Relaxed structures from a DFT study of these cases:
- an O vacancy with added H near the interface of amorphous HfO2 on amorphous In3GaZn2O8
- an O vacancy near the interface of amorphous HfO2 on amorphous In3GaZn2O8

They can include metastable forms and reference structures, such as a clean host or a free molecule. Learned potentials proposed many of the starting structures, and made any amorphous part.

A periodic cell (Ga10HHf40In30O159Zn20, net moment 1 μB), relaxed in HSE06:
260
Lattice="11 0 0 0 11 0 0 0 26.6804" pbc="T T T"
O 4.315 5.789 0.318
In 1.705 9.245 0.255
O 5.038 0.026 0.503
O 3.467 8.291 0.704
Ga 0.809 4.077 0.752
In 9.629 1.822 0.95
O 10.481 5.391 0.899
Zn 5.051 1.885 1.084
O 0.404 7.772 1.1
O 7.014 5.311 1.415
Zn 6.885 7.398 1.408
O 8.841 7.356 1.545
O 7.407 9.675 1.451
In 9.581 9.4 1.783
In 1.882 0.956 1.898
O 0.564 2.582 1.886
In 4.837 9.522 1.948
O 0.663 10.224 1.862
O 1.922 5.063 1.966
In 3.65 6.528 2.112
Zn 7.192 0.407 2.305
In 8.877 5.275 2.344
O 3.538 2.173 2.4
Zn 5.909 4.128 2.415
Ga 0.72 6.458 2.4
O 9.204 0.415 2.473
O 6.421 2.28 2.497
O 5.375 7.629 2.747
O 9.152 3.22 2.789
O 3.088 10.425 2.88
Zn 2.997 3.819 3.283
O 2.099 7.375 3.254
O 4.593 5.031 3.436
O 5.744 10.703 3.542
O 10.484 5.947 3.656
In 1.494 9.273 3.651
Zn 4.192 0.864 3.796
O 10.224 9.092 3.87
Zn 7.733 2.448 3.952
In 10.958 3.383 4.028
O 0.607 1.313 4.31
O 7.891 5.614 4.259
In 9.914 0.115 4.508
In 5.765 6.556 4.66
In 9.222 7.385 4.68
O 1.82 3.989 4.776
O 7.967 0.656 4.937
O 7.26 8.08 4.904
In 6.604 9.92 5.325
O 3.407 1.367 5.443
O 3.814 6.876 5.617
O 7.039 3.101 5.679
O 9.77 3.625 5.724
O 1.812 9.34 5.697
Ga 8.089 4.654 5.881
In 1.462 1.153 6.238
In 2.587 5.25 6.231
O 4.688 9.719 6.255
O 6.331 5.516 6.391
Ga 3.317 8.456 6.399
O 10.589 0.032 6.548
O 9.915 7.885 6.568
Ga 4.201 0.42 6.787
In 7.6 1.419 6.884
Zn 5.503 3.623 6.871
Zn 0.3 9.175 6.938
O 7.312 10.374 7.281
O 5.529 1.551 7.384
O 3.83 4.245 7.507
O 8.819 5.288 7.506
O 1.018 5.477 7.529
In 10.555 3.957 7.721
O 2.727 0.319 7.878
O 0.769 2.211 7.963
Ga 9.219 7.006 7.976
O 2.804 8.1 8.118
O 8.884 2.204 8.25
Zn 6.425 6.041 8.215
In 10.242 0.562 8.592
O 7.61 7.518 8.797
O 6.345 4.075 8.869
O 0.419 9.712 8.866
Zn 1.575 6.694 8.978
In 6.973 9.548 9.135
Zn 5.261 1.158 9.267
Zn 2.126 1.91 9.351
O 10.492 7.033 9.363
In 2.572 9.755 9.409
In 4.335 4.442 9.549
O 8.946 10.078 9.724
O 4.925 10.264 9.706
O 10.014 4.203 9.834
O 3.99 2.419 9.89
In 7.99 3.339 9.884
O 5.308 6.468 9.857
Ga 10.337 8.823 10.181
O 7.014 1.299 10.25
O 2.728 5.576 10.267
O 10.422 1.139 10.56
O 1.853 8.019 10.623
O 2.383 0.37 10.712
Ga 9.807 5.875 10.819
H 6.491 1.375 11.092
In 7.01 7.018 11.095
In 3.805 7.251 11.099
O 1.655 2.91 11.189
O 8.018 5.22 11.245
O 9.135 7.641 11.319
O 6.643 9.061 11.251
In 8.707 0.373 11.593
In 10.63 2.982 11.617
Ga 5.155 10.099 11.677
Zn 0.82 0.323 11.804
In 3.538 1.899 11.91
O 8.56 2.633 11.88
O 10.995 9.53 11.864
O 4.06 4.006 12.149
In 2.065 4.75 12.102
O 3.667 9.1 12.121
O 10.917 5.219 12.168
O 5.454 0.918 12.278
O 5.395 6.713 12.588
In 1.482 8.314 12.739
Zn 8.074 4.169 12.984
In 9.207 8.835 13.061
O 10.896 1.418 13.154
Ga 4.996 5.049 13.288
O 2.501 6.506 13.288
O 2.675 0.976 13.571
O 6.387 3.998 13.833
O 10.766 7.526 13.802
O 5.413 9.962 13.819
O 1.245 3.898 13.952
O 7.785 7.711 14.015
Zn 5.921 8.072 13.984
Hf 6.251 0.664 14.32
Zn 3.429 10.281 14.273
O 9.264 4.621 14.417
Hf 0.052 5.624 14.363
Hf 1.244 2.008 14.685
O 2.235 8.745 14.712
Zn 9.868 0.704 14.753
O 4.349 5.303 15.025
O 8.068 0.468 15.168
O 5.049 2.004 15.172
Hf 3.145 6.992 15.368
O 0.549 10.949 15.401
Zn 8.323 6.751 15.547
O 10.462 2.422 15.647
O 4.908 8.013 15.657
Hf 5.795 3.951 15.83
O 1.517 5.893 15.87
O 10.037 5.988 16.235
O 2.45 2.359 16.276
O 7.484 2.789 16.308
O 3.185 10.701 16.26
O 5.934 10.917 16.27
Hf 9.284 3.872 16.406
O 6.958 5.489 16.367
Hf 1.43 9.734 16.674
Hf 4.298 1.221 16.942
O 7.639 7.987 17.021
Hf 5.805 8.983 17.192
Hf 7.762 0.924 17.255
O 2.521 7.843 17.296
O 4.647 3.44 17.391
O 10.817 8.324 17.368
O 0.125 4.125 17.587
O 9.451 10.722 17.582
Hf 0.642 6.444 17.66
Hf 2.003 3.347 17.927
O 9.217 2.098 18.216
O 8.624 4.674 18.171
Hf 7.096 6.065 18.336
Hf 9.046 8.848 18.304
O 5.978 1.335 18.365
O 5.328 7.461 18.425
O 4.492 9.968 18.512
O 7.225 10.058 18.511
O 1.303 10.711 18.456
O 3.355 1.929 18.718
O 2.168 5.21 18.722
O 0.883 2.164 19.119
Hf 10.478 0.597 19.19
O 5.983 4.872 19.317
Hf 10.024 3.7 19.422
Hf 3.615 8.188 19.395
Hf 5.249 3.055 19.476
O 10.674 5.901 19.491
O 8.366 7.233 19.467
O 1.491 7.752 19.744
O 10.016 9.55 19.946
Hf 5.901 10.747 20.032
Hf 2.486 0.707 20.111
O 6.819 2.51 20.546
Hf 1.514 5.811 20.637
O 4.512 1.068 20.74
O 9.818 1.964 20.671
O 8.684 4.538 20.695
O 3.619 6.606 20.651
O 2.705 9.741 20.732
O 5.061 9.076 20.895
O 0.622 0.218 20.983
O 0.456 4.024 21.023
O 4.271 3.732 21.148
Hf 9.291 6.366 21.128
Hf 0.692 9.108 21.179
O 7.324 10.674 21.379
O 2.282 1.958 21.723
O 0.092 7.009 21.867
Hf 7.494 3.544 22.03
Hf 0.291 2.172 22.071
O 8.037 7.626 22.084
Hf 4.374 5.53 22.235
O 6.389 5.246 22.388
O 2.243 5.666 22.526
Hf 3.892 9.166 22.593
Hf 4.146 2.183 22.657
Hf 8.201 9.543 22.654
O 1.95 8.591 22.804
O 10.216 9.423 22.769
O 4.184 0.062 23.113
O 8.835 5.357 23.051
O 6.187 2.394 23.259
O 8.91 2.626 23.266
O 4.785 7.401 23.26
O 4.024 4.08 23.633
O 0.581 0.701 23.7
O 0.422 3.276 23.802
Hf 7.253 6.607 23.797
Hf 1.338 6.898 23.821
O 7.274 8.663 24.247
O 8.614 10.923 24.229
Hf 9.713 4.232 24.549
O 3.205 1.856 24.557
Hf 7.535 1.71 24.659
Hf 10.507 10.266 24.676
O 3.74 9.222 24.833
O 6.13 0.209 24.917
O 10.924 5.933 24.889
O 5.748 5.831 24.995
O 2.798 6.33 25.029
Hf 1.155 1.923 25.242
O 0.582 8.525 25.224
Hf 4.118 0.138 25.254
O 8.014 3.529 25.447
O 8.416 6.254 25.456
Hf 3.828 4.353 25.603
Hf 4.478 7.413 25.591
Hf 7.285 9.911 26.063
O 10.837 0.587 26.168
O 10.571 3.131 26.184
O 9.288 9.161 26.197
O 2.137 3.532 26.267
Zn 6.743 4.697 26.292
O 5.25 3.209 26.397
Hf 10.017 7.123 26.356
O 2.364 0.305 26.477
O 6.043 8.312 26.532
O 7.948 0.978 26.603

A periodic cell (Ga10Hf40In30O160Zn20), relaxed in r2SCAN:
260
Lattice="11 0 0 0 11 0 0 0 26.6804" pbc="T T T"
O 4.329 5.735 0.325
In 1.712 9.241 0.264
O 5.029 0.028 0.526
Ga 0.835 4.075 0.743
O 3.471 8.261 0.719
O 10.492 5.378 0.908
In 9.629 1.829 0.968
Zn 5.053 1.891 1.095
O 0.397 7.777 1.119
O 6.999 5.305 1.433
Zn 6.897 7.399 1.42
O 7.404 9.658 1.464
O 8.845 7.341 1.572
In 9.599 9.388 1.8
O 0.564 2.607 1.911
O 0.685 10.214 1.898
In 1.871 0.955 1.975
O 1.93 5.054 1.978
In 4.85 9.519 1.963
In 3.649 6.509 2.11
Zn 7.207 0.437 2.264
O 3.548 2.175 2.415
In 8.87 5.273 2.363
Ga 0.727 6.459 2.406
O 9.21 0.404 2.488
O 6.414 2.298 2.526
Zn 5.909 4.141 2.472
O 5.375 7.618 2.743
O 9.128 3.21 2.81
O 3.108 10.418 2.939
Zn 3.015 3.806 3.314
O 2.105 7.351 3.292
O 4.586 5.041 3.486
O 5.778 10.734 3.528
O 10.492 5.95 3.661
In 1.514 9.257 3.717
Zn 4.234 0.871 3.823
O 10.251 9.111 3.901
Zn 7.698 2.482 4.025
In 10.971 3.422 4.012
O 0.63 1.319 4.279
O 7.878 5.652 4.272
In 9.897 0.149 4.536
In 5.774 6.637 4.664
In 9.225 7.403 4.684
O 1.839 4.001 4.796
O 7.281 8.167 4.803
O 7.981 0.765 4.992
In 6.634 9.999 5.33
O 3.456 1.381 5.453
O 9.808 3.819 5.682
O 3.84 6.988 5.66
O 7.055 3.166 5.759
O 1.804 9.333 5.776
Ga 8.073 4.724 5.931
In 1.509 1.159 6.218
In 2.618 5.343 6.198
O 4.719 9.765 6.304
O 6.332 5.646 6.408
O 10.624 0.062 6.537
Ga 3.333 8.527 6.534
O 9.859 7.93 6.581
Ga 4.231 0.467 6.87
Zn 5.485 3.665 6.913
Zn 0.274 9.185 7.018
In 7.595 1.458 7.077
O 7.469 10.364 7.198
O 5.516 1.628 7.402
O 1.025 5.67 7.438
O 3.813 4.339 7.518
In 10.672 4.072 7.644
O 8.765 5.327 7.605
O 2.712 0.34 7.875
O 0.864 2.311 7.891
Ga 9.101 7.115 8.011
O 9.085 2.428 8.118
Zn 6.244 6.245 8.202
O 2.827 8.137 8.271
In 10.325 0.641 8.573
O 6.278 4.176 8.789
O 7.515 7.67 8.82
O 0.482 9.817 8.881
Zn 1.436 6.796 9.004
In 7.042 9.801 9.146
Zn 2.154 1.972 9.31
O 10.392 7.175 9.324
Zn 5.363 1.335 9.428
O 7.207 1.009 9.536
In 8.154 3.853 9.517
In 2.615 9.844 9.515
In 4.29 4.533 9.597
O 4.895 10.352 9.608
O 10.256 4.463 9.755
O 9.073 10.14 9.835
O 3.977 2.501 9.868
O 5.287 6.522 9.884
O 2.623 5.721 10.273
Ga 10.489 8.927 10.372
O 10.48 1.263 10.511
O 2.294 0.51 10.709
O 1.299 8.098 10.763
Ga 9.893 6.089 10.853
O 8.089 5.46 11.102
In 7.077 7.244 11.125
In 3.748 7.258 11.12
In 8.47 0.831 11.164
O 1.708 3.045 11.173
O 6.717 9.289 11.303
O 8.554 2.968 11.368
In 10.664 3.135 11.469
O 9.252 7.819 11.485
Ga 5.085 10.164 11.556
O 3.495 9.194 11.683
Zn 0.771 0.436 11.867
In 3.504 1.968 11.922
O 4.083 4.135 12.073
O 5.306 0.907 12.202
In 2.06 4.827 12.184
O 10.913 5.313 12.226
O 10.818 9.786 12.249
O 5.375 6.846 12.543
Zn 8.092 4.157 12.803
In 1.363 8.392 12.844
O 7.882 1.22 13.095
O 10.82 1.648 13.092
Ga 5.05 5.163 13.218
O 2.611 6.614 13.25
In 9.219 8.83 13.425
O 2.541 0.974 13.538
O 6.441 4.098 13.704
O 5.25 9.891 13.685
O 7.726 7.445 13.882
O 1.219 3.91 14.024
O 10.795 7.507 14
Zn 5.961 8.114 13.987
Hf 6.376 0.501 14.127
Zn 3.405 10.399 14.299
Zn 9.447 0.909 14.361
O 9.211 4.541 14.381
Hf 0.001 5.55 14.412
Hf 1.103 1.915 14.72
O 2.306 8.766 14.731
O 8.305 10.318 14.657
O 5.106 1.886 15.042
O 4.39 5.26 14.991
Hf 3.186 6.964 15.353
O 0.628 10.957 15.398
Zn 8.268 6.586 15.467
O 10.245 2.237 15.628
Hf 5.812 3.798 15.645
O 4.954 7.97 15.649
O 1.532 5.895 15.866
O 7.521 2.453 16.119
O 2.463 2.341 16.222
O 6.153 10.866 16.22
O 7.087 5.209 16.336
O 9.996 5.886 16.28
O 3.267 10.672 16.291
Hf 9.19 3.787 16.381
Hf 1.445 9.72 16.63
Hf 4.41 1.186 16.87
O 7.654 7.834 16.984
Hf 5.86 8.918 17.175
O 4.835 3.319 17.326
O 2.603 7.786 17.319
O 10.866 8.258 17.333
Hf 7.779 0.807 17.367
O 0.082 3.961 17.527
O 9.477 10.615 17.585
Hf 0.662 6.387 17.651
Hf 1.965 3.242 17.896
O 8.577 4.486 18.208
O 9.165 1.963 18.325
Hf 7.09 5.949 18.295
Hf 9.075 8.726 18.254
O 6.035 1.229 18.404
O 5.358 7.362 18.383
O 4.549 9.871 18.505
O 7.267 9.927 18.542
O 1.327 10.631 18.456
O 3.393 1.871 18.666
O 2.164 5.105 18.688
O 0.882 2.056 19.116
Hf 10.488 0.474 19.219
Hf 3.61 8.092 19.308
Hf 10.032 3.588 19.426
O 5.964 4.829 19.354
O 8.364 7.106 19.427
Hf 5.27 2.988 19.462
O 10.675 5.789 19.462
O 1.478 7.652 19.701
O 10.028 9.417 19.933
Hf 2.523 0.622 20.064
Hf 5.926 10.643 20.056
O 6.832 2.472 20.553
Hf 1.523 5.716 20.616
O 3.622 6.527 20.602
O 4.539 0.99 20.723
O 9.85 1.863 20.715
O 8.737 4.448 20.735
O 2.742 9.641 20.689
O 5.119 8.999 20.928
O 0.658 0.111 20.985
O 0.5 3.931 21.016
O 4.267 3.659 21.13
Hf 9.292 6.304 21.11
Hf 0.717 9.014 21.159
O 7.383 10.657 21.374
O 2.312 1.866 21.695
O 0.095 6.934 21.847
Hf 7.5 3.492 22.045
Hf 0.337 2.091 22.075
O 8.044 7.584 22.066
Hf 4.386 5.471 22.191
O 6.398 5.196 22.382
O 2.256 5.614 22.514
Hf 4.158 2.12 22.644
Hf 3.91 9.107 22.577
Hf 8.222 9.498 22.653
O 1.962 8.529 22.794
O 10.232 9.373 22.776
O 4.205 0.005 23.11
O 8.838 5.322 23.074
O 6.189 2.343 23.274
O 8.906 2.577 23.296
O 4.782 7.339 23.264
O 4.034 4.035 23.613
O 0.62 0.641 23.719
O 0.441 3.219 23.801
Hf 7.255 6.571 23.796
Hf 1.351 6.841 23.814
O 7.271 8.626 24.244
O 8.616 10.888 24.253
O 3.217 1.815 24.549
Hf 9.734 4.175 24.54
Hf 7.53 1.684 24.691
Hf 10.514 10.225 24.68
O 3.734 9.18 24.849
O 6.135 0.166 24.936
O 10.927 5.887 24.891
O 5.758 5.781 25.001
O 2.798 6.281 25.039
O 0.588 8.48 25.228
Hf 4.124 0.099 25.262
Hf 1.175 1.874 25.267
O 8.044 3.501 25.489
O 8.401 6.263 25.482
Hf 3.862 4.3 25.586
Hf 4.48 7.367 25.591
Hf 7.296 9.868 26.067
O 10.832 0.552 26.187
O 10.603 3.108 26.194
O 9.295 9.132 26.212
O 2.17 3.493 26.28
Zn 6.765 4.679 26.311
O 5.297 3.144 26.351
Hf 10.027 7.094 26.351
O 2.371 0.298 26.499
O 6.042 8.283 26.538
O 7.934 0.956 26.65
